Relaxed surfaces of V17S32 (R3m)

Miller indices refer to the conventional cell with roughly a = 12.8 Å, c = 17.9 Å. A slab's termination, or an adsorbate's site, needn't be the most stable one. Unless it was free, the lattice is the bulk crystal's, which may come from another functional.

A (01-15) slab (96 S and 51 V atoms, net moment 20.5 μB), relaxed in r2SCAN with the first 62 atoms held:
147
Lattice="12.7941 0 0 6.3971 19.486 0 0 0 27.0821" pbc="T T F"
S 4.779 13.593 11.71
S 8.015 13.593 11.71
S 6.397 2.913 11.829
S 11.207 13.619 11.774
S 14.381 13.619 11.774
S 3.218 2.913 11.854
S 9.576 2.913 11.854
S 12.794 2.899 11.897
V 7.998 17.573 11.965
V 11.169 17.579 11.962
V 14.419 17.579 11.962
V 17.591 17.573 11.965
V 12.794 6.931 12.189
S 6.397 10.96 12.58
S 9.607 10.979 12.59
S 12.794 10.958 12.64
S 15.981 10.979 12.59
S 1.605 0.295 12.725
S 4.801 0.315 12.729
S 7.993 0.315 12.729
S 11.189 0.295 12.725
V 6.397 14.922 12.805
V 9.578 14.966 12.842
V 16.011 14.966 12.842
V 12.794 14.959 12.882
S 4.805 8.324 13.485
S 7.989 8.324 13.485
S 11.223 8.325 13.485
S 14.365 8.325 13.485
S 6.397 17.147 13.612
S 9.565 17.185 13.649
S 16.023 17.185 13.649
V 4.79 12.31 13.68
V 8.004 12.31 13.68
V 11.203 12.299 13.74
V 14.386 12.299 13.74
S 12.794 17.18 13.668
S 3.18 5.738 14.398
S 6.397 5.724 14.433
S 9.614 5.738 14.398
S 12.794 5.746 14.353
S 4.814 14.519 14.508
S 7.98 14.519 14.508
V 3.208 9.687 14.568
V 6.397 9.672 14.568
V 9.586 9.687 14.568
V 12.794 9.699 14.617
S 11.189 14.545 14.556
S 14.399 14.545 14.556
S 1.618 3.093 15.247
S 11.177 3.093 15.247
S 4.81 3.119 15.311
S 7.984 3.119 15.311
S 6.397 11.899 15.366
S 9.576 11.899 15.39
S 12.794 11.884 15.434
S 16.012 11.899 15.39
V 4.772 7.078 15.499
V 8.022 7.078 15.499
V 11.194 7.072 15.501
V 14.395 7.072 15.501
V 12.794 15.917 15.725
S 6.397 7.238 7.196
S 3.218 7.255 7.207
S 9.576 7.255 7.207
S 12.794 7.259 7.262
S 1.602 4.609 8.235
S 4.798 4.594 8.181
S 7.996 4.594 8.181
S 11.192 4.609 8.235
V 4.836 8.27 8.536
V 7.958 8.27 8.536
V 11.131 8.29 8.514
V 14.457 8.29 8.514
S 6.397 1.957 9.043
S 3.181 1.969 9.056
S 9.613 1.969 9.056
S 12.794 1.968 9.082
V 6.397 5.936 9.287
V 3.233 5.967 9.299
V 9.561 5.967 9.299
V 12.794 5.965 9.305
S 7.994 18.827 9.949
S 11.189 18.817 9.946
S 14.399 18.817 9.946
S 17.595 18.827 9.949
V 4.795 3.314 10.144
V 7.999 3.314 10.144
V 1.589 3.305 10.196
V 11.205 3.305 10.196
S 3.228 8.23 10.193
S 6.397 8.217 10.214
S 9.566 8.23 10.193
S 12.794 8.261 10.184
S 6.397 16.224 10.836
S 9.585 16.231 10.855
S 12.794 16.225 10.902
S 16.003 16.231 10.855
V 3.203 0.697 11.036
V 6.397 0.686 11.031
V 9.591 0.697 11.036
S 4.813 5.512 10.979
S 7.982 5.512 10.979
S 11.195 5.54 11
S 14.393 5.54 11
V 12.794 0.69 11.05
S 12.794 0.447 16.035
S 3.226 0.426 16.06
S 6.397 0.421 16.078
S 9.568 0.426 16.06
V 12.794 4.406 16.349
S 4.796 9.3 16.265
S 7.998 9.3 16.265
S 11.19 9.283 16.263
S 14.399 9.283 16.263
V 6.397 4.431 16.382
V 3.164 4.462 16.381
V 9.63 4.462 16.381
S 11.216 17.143 16.792
S 14.373 17.143 16.792
S 7.984 17.219 17.05
S 17.605 17.219 17.05
V 4.815 1.725 17.228
V 7.979 1.725 17.228
V 1.612 1.76 17.18
V 11.182 1.76 17.18
S 12.794 6.63 17.154
S 3.178 6.671 17.198
S 6.397 6.682 17.217
S 9.616 6.671 17.198
S 1.58 3.969 18.048
S 11.214 3.969 18.048
V 12.794 18.516 18.008
V 6.397 18.608 17.975
V 9.622 18.552 17.999
V 15.966 18.552 17.999
S 4.778 3.983 18.108
S 8.016 3.983 18.108
S 6.397 1.229 18.898
S 3.195 1.259 18.877
S 9.599 1.259 18.877
S 12.794 1.312 18.865
V 6.397 5.327 19.116
S 11.208 17.959 19.535
S 14.38 17.959 19.535
S 8.007 18.044 19.559
S 17.581 18.044 19.559

A (21-34) slab (128 S and 68 V atoms, net moment 29.8 μB), relaxed in r2SCAN with the first 73 atoms held:
196
Lattice="9.6565 0 0 -2.3618 29.2999 0 0 0 26.7603" pbc="T T F"
S 4.736 3.564 11.195
S -0.697 10.861 11.197
S 3.555 18.232 11.185
S -1.926 25.561 11.226
S 8.212 0.145 11.635
S 2.809 7.435 11.589
V -0.225 14.798 11.637
S 7.073 14.759 11.615
S 1.648 22.094 11.588
V 0.944 0.165 11.697
V 5.158 7.509 11.663
V 3.982 22.14 11.679
S 6.808 5.848 12.022
S 1.434 13.137 11.958
S 5.636 20.458 11.95
S 0.233 27.815 12.007
S 0.712 2.405 12.374
V 3.071 2.417 12.418
S 4.907 9.744 12.378
V 7.267 9.764 12.439
S -0.469 17.02 12.393
V 1.891 17.051 12.427
S 3.726 24.341 12.408
V 6.086 24.382 12.456
S 7.778 22.749 12.737
S 4.736 0.74 12.77
S 8.911 8.097 12.795
S 3.556 15.408 12.76
V 4.145 28.329 12.928
S 2.809 4.647 13.145
V 5.158 4.671 13.246
V -0.225 11.992 13.202
S 7.073 11.994 13.157
S 1.648 19.291 13.152
V 3.982 19.344 13.239
S 5.85 26.642 13.199
V -1.418 26.684 13.248
S 1.412 10.335 13.524
S 5.627 17.703 13.538
S 0.231 25.005 13.513
S 6.808 3.02 13.556
S -0.46 14.233 13.921
S 3.774 21.565 13.934
S 4.904 6.934 13.969
V 7.258 6.974 14.04
V 1.904 14.268 13.985
V 6.141 21.596 13.989
S -1.652 28.916 13.981
V 0.68 28.935 14.016
S 8.911 5.325 14.342
S 3.556 12.627 14.312
S 7.778 19.924 14.313
S 2.374 27.296 14.301
S 2.829 1.857 14.705
S 1.628 16.498 14.706
S 5.892 23.822 14.732
V 5.163 1.903 14.796
V -0.237 9.228 14.813
S 7.031 9.208 14.751
V 3.977 16.572 14.78
V -1.405 23.861 14.753
S 6.817 0.221 15.066
S 1.414 7.578 15.123
S 5.627 14.912 15.138
S 0.253 22.201 15.074
S 4.907 4.105 15.524
S -0.469 11.468 15.49
V 1.891 11.48 15.534
S 3.726 18.808 15.495
S -1.65 26.083 15.509
V 0.71 26.114 15.543
V 7.267 4.146 15.572
V 6.086 18.827 15.555
S 0.747 23.587 6.95
S 3.936 12.436 6.951
S 1.9 8.805 7.143
S 6.992 14.012 7.235
S 2.44 27.186 7.21
S 7.089 2.048 7.309
S 2.556 6.794 7.28
S 1.192 21.553 7.316
S 5.639 28.621 7.31
S 8.812 5.404 7.409
S 4.912 18.048 7.618
V 3.346 10.424 7.761
V 2.053 25.136 7.893
S 0.525 1.8 8.024
V 8.569 3.289 8.036
S -0.981 16.628 7.986
S 4.935 8.934 8.127
V 6.962 18.137 8.073
S 3.705 23.694 8.133
S 7.137 20.398 8.25
V 5.496 13.036 8.367
V 4.089 27.787 8.591
V 0.899 5.83 8.721
S 2.556 4.178 8.813
S 1.21 18.929 8.834
S 6.907 11.271 8.855
V -0.42 20.666 8.936
S 5.638 26.028 8.928
V 8.307 0.712 9.235
V 3.058 7.984 9.302
S 4.985 15.112 9.274
V 1.842 22.691 9.323
S 5.957 0.492 9.372
S 0.607 7.839 9.403
V 7.19 15.299 9.375
S -0.722 13.696 9.611
S -0.573 22.669 9.594
S 4.723 6.326 9.676
V 5.294 19.311 9.744
S 3.502 20.979 9.659
S -1.987 28.371 9.672
S 2.86 10.264 9.949
V 0.96 2.931 10.103
V 5.213 10.235 10.1
V -0.322 17.647 10.107
S 1.627 24.924 10.066
V 3.996 24.908 10.145
S 8.191 2.961 10.165
S 6.913 17.54 10.246
S 2.593 1.276 10.398
S 1.365 15.992 10.356
S 6.854 8.591 10.456
S 5.639 23.256 10.459
S 4.967 12.491 10.661
S 0.706 5.151 10.892
V 3.073 5.199 10.893
V 7.322 12.523 10.859
V 1.835 19.873 10.913
S 3.706 27.135 10.859
V 6.063 27.19 10.928
S -0.526 19.832 11.046
S 3.582 9.801 15.764
S 2.405 24.457 15.798
S 8.967 2.517 15.881
S 7.725 17.159 15.897
V 5.327 8.155 16.151
S 7.052 6.421 16.332
S 1.639 13.695 16.275
V -1.36 21.015 16.332
S 5.936 21.061 16.296
S 0.495 28.345 16.283
V -0.207 6.455 16.387
V 3.995 13.727 16.384
V 2.85 28.349 16.382
S 0.297 19.209 16.531
S 1.401 4.66 16.617
S 4.558 26.644 16.645
S 5.783 12.162 16.711
S 4.957 1.299 17.045
S 3.487 6.876 17.044
S 2.444 21.54 17.007
V 7.321 1.368 17.089
S -0.462 8.68 17.094
V 1.897 8.683 17.086
S 3.657 16.041 17.064
V 6.023 16.074 17.148
S -1.568 23.26 17.073
V 0.798 23.3 17.064
S 6.606 29.009 17.223
S 7.71 14.508 17.403
V 4.133 10.885 17.727
S 1.777 10.893 17.837
V 2.88 25.544 17.787
V -0.24 3.639 17.862
S 7.1 3.574 17.88
V -1.337 18.247 17.886
S 5.933 18.327 17.864
S 0.546 25.495 17.861
V 0.917 20.376 18.39
V 1.884 5.935 18.478
V 4.926 27.929 18.521
S 5.441 9.201 18.585
V 6.019 13.449 18.639
S -0.408 5.793 18.716
S 3.758 13.029 18.705
S -1.418 20.398 18.687
S 2.649 27.67 18.712
V 3.983 17.566 18.911
V 3.914 7.543 19.124
V 2.99 22.037 19.106
S 3.905 24.156 19.15
V 9.122 0.372 19.317
S 6.958 0.839 19.341
S 0.649 2.289 19.394
S 1.757 8.13 19.357
S -0.358 16.943 19.415
S 0.789 22.518 19.374
V 7.795 15.261 19.489
S 5.564 15.678 19.48
S 2.746 19.567 19.586
S 3.615 5.507 19.933
S 6.514 27.649 20.159
S 7.604 13.265 20.353

A (21-34) slab (128 S and 68 V atoms, net moment 28.3 μB), relaxed in r2SCAN with the first 73 atoms held:
196
Lattice="9.6565 0 0 -2.3618 29.2999 0 0 0 26.7603" pbc="T T F"
S 4.736 3.564 11.195
S -0.697 10.861 11.197
S 3.555 18.232 11.185
S -1.926 25.561 11.226
S 8.212 0.145 11.635
S 2.809 7.435 11.589
V -0.225 14.798 11.637
S 7.073 14.759 11.615
S 1.648 22.094 11.588
V 0.944 0.165 11.697
V 5.158 7.509 11.663
V 3.982 22.14 11.679
S 6.808 5.848 12.022
S 1.434 13.137 11.958
S 5.636 20.458 11.95
S 0.233 27.815 12.007
S 0.712 2.405 12.374
V 3.071 2.417 12.418
S 4.907 9.744 12.378
V 7.267 9.764 12.439
S -0.469 17.02 12.393
V 1.891 17.051 12.427
S 3.726 24.341 12.408
V 6.086 24.382 12.456
S 7.778 22.749 12.737
S 4.736 0.74 12.77
S 8.911 8.097 12.795
S 3.556 15.408 12.76
V 4.145 28.329 12.928
S 2.809 4.647 13.145
V 5.158 4.671 13.246
V -0.225 11.992 13.202
S 7.073 11.994 13.157
S 1.648 19.291 13.152
V 3.982 19.344 13.239
S 5.85 26.642 13.199
V -1.418 26.684 13.248
S 1.412 10.335 13.524
S 5.627 17.703 13.538
S 0.231 25.005 13.513
S 6.808 3.02 13.556
S -0.46 14.233 13.921
S 3.774 21.565 13.934
S 4.904 6.934 13.969
V 7.258 6.974 14.04
V 1.904 14.268 13.985
V 6.141 21.596 13.989
S -1.652 28.916 13.981
V 0.68 28.935 14.016
S 8.911 5.325 14.342
S 3.556 12.627 14.312
S 7.778 19.924 14.313
S 2.374 27.296 14.301
S 2.829 1.857 14.705
S 1.628 16.498 14.706
S 5.892 23.822 14.732
V 5.163 1.903 14.796
V -0.237 9.228 14.813
S 7.031 9.208 14.751
V 3.977 16.572 14.78
V -1.405 23.861 14.753
S 6.817 0.221 15.066
S 1.414 7.578 15.123
S 5.627 14.912 15.138
S 0.253 22.201 15.074
S 4.907 4.105 15.524
S -0.469 11.468 15.49
V 1.891 11.48 15.534
S 3.726 18.808 15.495
S -1.65 26.083 15.509
V 0.71 26.114 15.543
V 7.267 4.146 15.572
V 6.086 18.827 15.555
S 2.032 8.814 6.922
S 0.731 23.52 6.934
S 3.605 12.499 7.154
S 2.467 27.143 7.234
S 7.096 2.046 7.324
S 2.608 6.813 7.291
S 1.209 21.496 7.333
S 5.65 28.639 7.317
S 8.831 5.413 7.42
S 6.644 14.235 7.358
S 4.959 17.967 7.615
V 3.256 10.429 7.852
V 2.051 25.07 7.852
S 0.525 1.797 8.037
V 8.574 3.293 8.046
S -0.943 16.641 8.006
S 4.918 8.98 8.138
V 6.985 18.135 8.12
S 3.726 23.692 8.126
S 7.132 20.37 8.274
V 5.241 12.98 8.569
V 4.102 27.811 8.601
V 0.907 5.857 8.736
S 2.554 4.183 8.805
S 6.854 11.364 8.83
S 1.215 18.895 8.821
S 5.636 26.037 8.927
V -0.392 20.628 8.968
V 8.314 0.698 9.25
V 3.073 7.992 9.322
S 4.915 15.121 9.259
V 1.842 22.659 9.321
S 5.96 0.509 9.372
S 0.638 7.863 9.4
V 7.242 15.331 9.354
S -0.726 13.692 9.601
S -0.558 22.641 9.605
S 4.735 6.331 9.675
V 5.286 19.288 9.75
S 3.508 20.967 9.655
S -1.977 28.369 9.677
S 2.805 10.224 10.023
S 1.643 24.917 10.028
V 0.969 2.935 10.105
V 5.179 10.256 10.087
V -0.296 17.649 10.122
S 8.2 2.95 10.171
V 4.014 24.892 10.162
S 6.937 17.551 10.271
S 2.597 1.276 10.403
S 1.375 15.985 10.366
S 6.846 8.612 10.455
S 5.649 23.246 10.459
S 4.921 12.479 10.802
S 0.702 5.145 10.894
V 3.079 5.208 10.89
V 7.31 12.525 10.87
V 1.817 19.861 10.901
S 3.708 27.138 10.859
V 6.072 27.201 10.929
S -0.553 19.798 11.048
S 3.573 9.798 15.769
S 2.407 24.461 15.803
S 8.964 2.518 15.881
S 7.726 17.156 15.893
V 5.324 8.152 16.145
S 7.054 6.421 16.33
S 1.639 13.693 16.273
V -1.362 21.015 16.33
S 5.934 21.06 16.296
S 0.493 28.344 16.282
V -0.207 6.461 16.381
V 3.993 13.73 16.386
V 2.848 28.355 16.379
S 0.291 19.205 16.525
S 1.403 4.663 16.622
S 4.556 26.642 16.65
S 5.776 12.158 16.701
S 4.951 1.3 17.044
S 2.437 21.529 16.99
V 7.314 1.371 17.087
S 3.5 6.877 17.072
S -0.465 8.683 17.087
V 1.886 8.681 17.08
S 3.658 16.042 17.064
V 6.025 16.071 17.145
S -1.565 23.26 17.073
V 0.799 23.295 17.067
S 6.6 29.013 17.225
S 7.71 14.502 17.397
V 4.141 10.888 17.741
S 1.774 10.893 17.832
V 2.872 25.551 17.794
V -0.246 3.644 17.86
S 7.094 3.578 17.878
V -1.339 18.244 17.88
S 5.934 18.325 17.863
S 0.544 25.492 17.862
V 0.908 20.37 18.383
V 1.89 5.945 18.485
V 4.919 27.931 18.521
S 5.455 9.215 18.574
V 6.018 13.446 18.637
S -0.408 5.803 18.715
S 3.761 13.035 18.712
S -1.423 20.393 18.685
S 2.641 27.679 18.711
V 3.986 17.561 18.913
V 2.979 22.033 19.076
V 3.932 7.56 19.173
S 3.874 24.15 19.165
V 9.117 0.378 19.32
S 6.951 0.844 19.338
S 0.643 2.294 19.394
S 1.755 8.15 19.36
S -0.35 16.937 19.401
S 0.785 22.512 19.367
V 7.8 15.258 19.482
S 5.57 15.677 19.478
S 2.747 19.583 19.575
S 3.509 5.493 19.985
S 6.501 27.651 20.159
S 7.605 13.268 20.352
